Relaxed structures: I41/a SrZnF4(001) on Pnma Bi2S3(100)

3 cells of SrZnF4(001) on 2 of Bi2S3(100), with [110] along [010]; the film is strained by +3.9% and −3.6% in the plane and −0.2% along its normal. The learned potential PET-MAD placed the film on the substrate, for up to three pairs of terminations. DFT then relaxed up to 6 Å on each side of the interface, with the rest of the substrate held and the rest of the film rigid, and the same atoms of each slab alone.

The interface (32 Bi, 84 F, 48 S, 21 Sr and 21 Zn atoms), relaxed in r2SCAN+rVV10:
206
Lattice="-7.9724 0 0 -3.9862 -11.1017 0 0 0 57.6" pbc="T T F"
S -10.97 -8.989 7.289
S -6.983 -8.989 7.289
Bi -8.978 -10.616 8.047
Bi -4.991 -10.616 8.047
S -8.979 -6.052 8.247
S -4.992 -6.052 8.247
S -6.982 -1.444 9.267
S -2.996 -1.444 9.267
Bi -6.985 -7.261 9.461
Bi -2.999 -7.261 9.461
Bi -8.975 -3.551 10.035
Bi -4.989 -3.551 10.035
S -8.977 -9.636 10.391
S -4.99 -9.636 10.391
S -6.983 -4.909 11.216
S -2.997 -4.909 11.216
Bi -6.982 -0.293 11.622
Bi -2.996 -0.293 11.622
S -4.989 -2.096 12.266
S -1.002 -2.096 12.266
S -6.976 -7.694 13.08
S -2.99 -7.694 13.08
Bi -8.969 -5.913 13.694
Bi -4.983 -5.913 13.694
S -8.969 -10.471 14.13
S -4.983 -10.471 14.13
S -6.976 -4.123 14.962
S -2.99 -4.123 14.962
Bi -10.962 -9.166 15.353
Bi -6.976 -9.166 15.353
Bi -4.983 -1.936 15.684
Bi -0.997 -1.936 15.684
S -8.969 -6.979 16.076
S -4.983 -6.979 16.076
S -6.976 -0.631 16.907
S -2.99 -0.631 16.907
Bi -6.976 -5.189 17.344
Bi -2.99 -5.189 17.344
S -8.969 -3.408 17.957
S -4.983 -3.408 17.957
S -10.962 -8.958 18.77
S -6.976 -8.958 18.77
Bi -8.969 -10.739 19.383
Bi -4.983 -10.739 19.383
S -8.969 -6.182 19.82
S -4.983 -6.182 19.82
S -6.976 -1.428 20.652
S -2.99 -1.428 20.652
Bi -6.976 -7.487 21.043
Bi -2.99 -7.487 21.043
Bi -8.969 -3.615 21.374
Bi -4.983 -3.615 21.374
S -8.969 -9.674 21.765
S -4.983 -9.674 21.765
S -6.976 -4.92 22.597
S -2.99 -4.92 22.597
Bi -6.976 -0.362 23.034
Bi -2.99 -0.362 23.034
S -4.983 -2.143 23.647
S -0.997 -2.143 23.647
S -2.956 -7.645 24.44
S -6.913 -7.633 24.468
Bi -8.906 -5.794 25.096
Bi -4.918 -5.809 25.088
S -4.944 -10.486 25.526
S -8.903 -10.429 25.481
S -6.948 -4.045 26.256
S -2.927 -4.02 26.278
Bi -10.9 -9.064 26.67
Bi -6.934 -9.073 26.694
Bi -4.92 -1.686 27.139
Bi -0.936 -1.661 27.219
S -8.943 -6.997 27.449
S -4.912 -6.992 27.461
S -6.883 -0.479 28.41
S -2.949 -0.485 28.448
Bi -6.92 -5.106 28.629
Bi -2.976 -5.048 28.657
S -4.991 -3.412 29.343
S -8.887 -3.483 29.509
F -10.455 -9.019 31.011
F -7.057 -8.909 31.044
F -6.71 -5.727 31.14
F -3.303 -5.499 31.162
F -2.976 -2.063 31.332
F -7.592 -0.821 31.381
Zn -8.752 -9.016 31.872
Zn -1.213 -1.745 31.854
Sr -4.763 -9.376 31.96
Sr -5.247 -1.636 32
Zn -5.02 -5.484 32.072
Sr -8.994 -5.378 32.152
F -8.633 -10.624 32.916
F -4.605 -7.124 32.943
F -5.499 -3.868 32.931
F -8.561 -3.213 32.982
F -9.262 -7.558 33.062
F -1.586 -0.227 33.055
F -6.591 -8.807 33.894
F -7.345 -5.763 33.949
F -2.711 -5.053 33.936
F -11.368 -9.513 33.961
F -3.665 -2.058 34.012
F -6.606 -1.376 34.023
Sr -7.098 -10.968 34.861
Sr -3.036 -7.301 34.871
Sr -7.025 -3.565 34.905
Zn -7.02 -7.337 35.028
Zn -11.053 -10.996 35.139
Zn -3.089 -3.525 35.077
F -8.73 -7.545 35.915
F -5.319 -7.011 35.903
F -4.784 -3.864 35.943
F -1.359 -3.305 35.899
F -9.333 -10.713 35.962
F -0.815 -0.127 35.954
F -6.75 -9.384 36.78
F -3.366 -8.877 36.779
F -2.764 -5.683 36.78
F -7.352 -5.176 36.779
F -6.75 -1.983 36.78
F -3.366 -1.475 36.779
Zn -5.057 -9.129 37.67
Zn -9.044 -5.428 37.67
Zn -5.057 -1.728 37.67
Sr -9.043 -9.129 37.82
Sr -5.057 -5.429 37.82
Sr -1.071 -1.728 37.82
F -4.675 -10.639 38.798
F -5.451 -7.618 38.794
F -8.661 -6.938 38.798
F -1.465 -3.918 38.794
F -4.675 -3.237 38.798
F -5.451 -0.217 38.794
F -7.444 -9.469 39.685
F -10.654 -8.789 39.679
F -3.458 -5.769 39.685
F -6.668 -5.089 39.679
F -7.444 -2.068 39.685
F -2.682 -1.388 39.679
Sr -11.037 -10.979 40.658
Sr -7.051 -7.278 40.658
Sr -3.064 -3.577 40.658
Zn -7.051 -10.98 40.807
Zn -3.065 -7.279 40.807
Zn -7.051 -3.578 40.807
F -5.36 -10.726 41.698
F -4.757 -7.534 41.698
F -9.346 -7.025 41.698
F -8.744 -3.833 41.698
F -5.36 -3.325 41.698
F -4.757 -0.133 41.698
F -10.736 -9.384 42.545
F -7.352 -8.877 42.544
F -6.75 -5.683 42.545
F -3.366 -5.176 42.544
F -2.764 -1.983 42.545
F -7.352 -1.475 42.544
Zn -9.044 -9.129 43.435
Zn -5.057 -5.428 43.435
Zn -1.071 -1.728 43.435
Sr -5.057 -9.129 43.585
Sr -9.043 -5.429 43.585
Sr -5.057 -1.728 43.585
F -8.661 -10.639 44.563
F -9.437 -7.618 44.559
F -4.675 -6.938 44.563
F -5.451 -3.918 44.559
F -8.661 -3.237 44.563
F -1.465 -0.217 44.559
F -3.47 -9.474 45.476
F -6.654 -8.783 45.47
F -7.457 -5.774 45.476
F -2.667 -5.082 45.47
F -3.47 -2.073 45.476
F -6.654 -1.382 45.47
Sr -7.053 -10.979 46.431
Sr -3.066 -7.278 46.431
Sr -7.052 -3.578 46.431
Zn -11.038 -10.98 46.604
Zn -7.052 -7.279 46.604
Zn -3.066 -3.579 46.604
F -9.321 -10.697 47.434
F -8.77 -7.564 47.43
F -5.335 -6.997 47.434
F -4.784 -3.864 47.43
F -1.349 -3.296 47.434
F -0.797 -0.163 47.43
F -6.784 -9.337 48.358
F -3.334 -8.915 48.362
F -2.797 -5.637 48.358
F -7.32 -5.214 48.362
F -6.784 -1.936 48.358
F -3.334 -1.514 48.362
Sr -9.045 -9.127 49.333
Zn -5.06 -9.125 49.257
Zn -9.046 -5.424 49.257
Sr -5.059 -5.427 49.333
Zn -5.06 -1.724 49.257
Sr -1.072 -1.726 49.333
F -4.954 -10.698 50.298
F -5.176 -7.554 50.299
F -8.941 -6.998 50.298
F -9.162 -3.854 50.299
F -4.955 -3.297 50.298
F -5.176 -0.153 50.299

The strained slab of I41/a SrZnF4(001) alone (84 F, 21 Sr and 21 Zn atoms), relaxed in r2SCAN+rVV10:
126
Lattice="-7.9724 0 0 -3.9862 -11.1017 0 0 0 33.6" pbc="T T F"
F -10.755 -9.292 7.208
F -7.32 -8.951 7.206
F -6.767 -5.595 7.207
F -3.332 -5.252 7.203
F -2.776 -1.889 7.207
F -7.313 -1.549 7.205
Zn -9.036 -9.128 7.979
Zn -5.049 -5.426 7.977
Zn -1.057 -1.724 7.978
Sr -5.052 -9.126 8.139
Sr -9.036 -5.428 8.14
Sr -5.046 -1.727 8.138
F -8.643 -10.673 9.073
F -9.423 -7.581 9.075
F -4.659 -6.97 9.075
F -5.435 -3.879 9.073
F -8.642 -3.27 9.072
F -1.45 -0.179 9.073
F -3.485 -9.474 10.055
F -6.611 -8.776 10.055
F -7.47 -5.775 10.054
F -2.619 -5.076 10.055
F -3.483 -2.075 10.054
F -6.606 -1.375 10.055
Sr -7.038 -10.978 10.971
Sr -3.053 -7.277 10.971
Sr -7.038 -3.576 10.97
Zn -11.024 -10.975 11.176
Zn -7.038 -7.274 11.177
Zn -3.051 -3.574 11.176
F -9.311 -10.709 12.024
F -8.75 -7.549 12.023
F -5.325 -7.009 12.024
F -4.763 -3.851 12.021
F -1.338 -3.308 12.023
F -0.777 -0.149 12.022
F -6.737 -9.384 12.877
F -3.352 -8.877 12.876
F -2.75 -5.683 12.877
F -7.339 -5.176 12.876
F -6.737 -1.983 12.877
F -3.352 -1.475 12.876
Zn -5.044 -9.129 13.768
Zn -9.03 -5.428 13.768
Zn -5.044 -1.728 13.768
Sr -9.03 -9.129 13.917
Sr -5.043 -5.429 13.917
Sr -1.057 -1.728 13.917
F -4.662 -10.639 14.896
F -5.438 -7.618 14.891
F -8.648 -6.938 14.896
F -1.451 -3.918 14.891
F -4.662 -3.237 14.896
F -5.438 -0.217 14.891
F -7.431 -9.469 15.782
F -10.641 -8.789 15.777
F -3.444 -5.769 15.782
F -6.655 -5.089 15.777
F -7.43 -2.068 15.782
F -2.668 -1.388 15.777
Sr -11.023 -10.979 16.756
Sr -7.037 -7.278 16.756
Sr -3.051 -3.578 16.756
Zn -7.037 -10.98 16.905
Zn -3.051 -7.279 16.905
Zn -7.037 -3.579 16.905
F -5.346 -10.726 17.796
F -4.744 -7.534 17.796
F -9.333 -7.026 17.796
F -8.73 -3.834 17.796
F -5.346 -3.325 17.796
F -4.744 -0.133 17.796
F -10.723 -9.384 18.642
F -7.339 -8.877 18.642
F -6.737 -5.683 18.642
F -3.352 -5.176 18.642
F -2.75 -1.983 18.642
F -7.339 -1.475 18.642
Zn -9.03 -9.129 19.533
Zn -5.044 -5.428 19.533
Zn -1.058 -1.728 19.533
Sr -5.043 -9.129 19.682
Sr -9.03 -5.429 19.682
Sr -5.043 -1.728 19.682
F -8.648 -10.639 20.661
F -9.424 -7.618 20.656
F -4.662 -6.938 20.661
F -5.438 -3.918 20.656
F -8.648 -3.237 20.661
F -1.451 -0.217 20.656
F -3.457 -9.475 21.573
F -6.64 -8.783 21.568
F -7.443 -5.774 21.573
F -2.654 -5.083 21.568
F -3.457 -2.073 21.573
F -6.64 -1.382 21.568
Sr -7.039 -10.979 22.529
Sr -3.053 -7.278 22.529
Sr -7.039 -3.578 22.529
Zn -11.024 -10.98 22.701
Zn -7.038 -7.28 22.701
Zn -3.052 -3.579 22.701
F -9.308 -10.697 23.531
F -8.757 -7.564 23.528
F -5.322 -6.997 23.531
F -4.77 -3.864 23.528
F -1.335 -3.296 23.531
F -0.784 -0.163 23.528
F -6.77 -9.338 24.455
F -3.321 -8.915 24.46
F -2.784 -5.637 24.455
F -7.307 -5.215 24.46
F -6.77 -1.936 24.455
F -3.321 -1.514 24.46
Sr -9.031 -9.127 25.43
Zn -5.046 -9.125 25.355
Zn -9.032 -5.425 25.355
Sr -5.045 -5.427 25.43
Zn -5.046 -1.724 25.355
Sr -1.059 -1.726 25.43
F -4.941 -10.698 26.395
F -5.162 -7.554 26.397
F -8.927 -6.998 26.395
F -9.149 -3.854 26.397
F -4.941 -3.297 26.395
F -5.162 -0.153 26.397
